Relaxed structures: P-3m1 Ni2In3(01-11) on I4/mmm MoSi2(001)

1 cell of Ni2In3(01-11) on 3 of MoSi2(001), with [2-1-10] along [110]; the film is strained by +4.6% and +3.3% in the plane and −2.5% along its normal. The learned potential PET-MAD placed the film on the substrate, for up to three pairs of terminations. DFT then relaxed up to 6 Å on each side of the interface, with the rest of the substrate held and the rest of the film rigid, and the same atoms of each slab alone.

The interface (12 In, 9 Mo, 8 Ni and 18 Si atoms), relaxed in r2SCAN+rVV10:
47
Lattice="3.1979 3.1979 0 -6.3958 3.1979 0 0 0 35.84" pbc="T T F"
Si -1.597 1.596 6.856
Si -4.794 4.794 6.856
Si -1.597 4.794 6.856
Mo -3.198 3.196 8.096
Mo 0 3.196 8.096
Mo -3.198 6.394 8.096
Si -1.599 1.598 9.352
Si -4.796 4.795 9.352
Si -1.599 4.795 9.352
Si 0 0 10.655
Si -3.198 3.198 10.655
Si 0 3.198 10.655
Mo -1.599 1.599 11.927
Mo 1.599 1.599 11.927
Mo -1.599 4.797 11.927
Si -3.209 3.203 13.23
Si 0.006 3.195 13.233
Si -6.391 3.197 13.255
Si -1.58 1.591 14.53
Si -1.597 4.786 14.524
Si 1.605 1.615 14.609
Mo -3.213 3.179 15.806
Mo 0.004 3.216 15.794
Mo 0.013 0.014 15.889
Si -1.593 1.667 17.01
Si -1.651 4.739 17.002
Si -4.546 4.683 17.398
Ni -2.526 3.097 18.608
In 0.099 3.442 18.745
In -2.204 5.724 19.36
Ni -4.657 4.923 19.812
In -1.087 1.42 20.411
In -3.133 3.473 21.399
Ni -5.936 3.059 21.823
In 1.102 2.423 22.38
Ni -1.53 1.861 22.936
In -1.125 4.652 23.266
In 0.016 0.312 24.436
Ni 0.395 3.132 24.78
In -2.176 2.504 25.358
Ni -1.586 5.114 25.872
In -4.363 4.691 26.193
In -0.104 3.632 27.443
Ni -2.885 3.218 27.761
In -2.172 5.701 28.489
Ni 1.573 1.962 28.649
In -1.057 1.388 29.046

The strained slab of P-3m1 Ni2In3(01-11) alone (12 In and 8 Ni atoms), relaxed in r2SCAN+rVV10:
20
Lattice="3.1979 3.1979 0 -6.3958 3.1979 0 0 0 24" pbc="T T F"
In -0.068 3.603 6.861
Ni -2.724 3.051 7.217
In -2.169 5.692 7.359
Ni 1.742 1.788 8.069
In -1.025 1.365 8.421
In -3.175 3.512 9.663
Ni -5.947 3.085 9.98
In 1.05 2.478 10.492
Ni -1.522 1.844 11.084
In -1.135 4.665 11.43
In 0.009 0.326 12.584
Ni 0.388 3.145 12.927
In -2.183 2.518 13.505
Ni -1.593 5.128 14.02
In -4.37 4.704 14.341
In -0.111 3.646 15.59
Ni -2.892 3.232 15.909
In -2.179 5.715 16.637
Ni 1.566 1.976 16.797
In -1.064 1.402 17.194
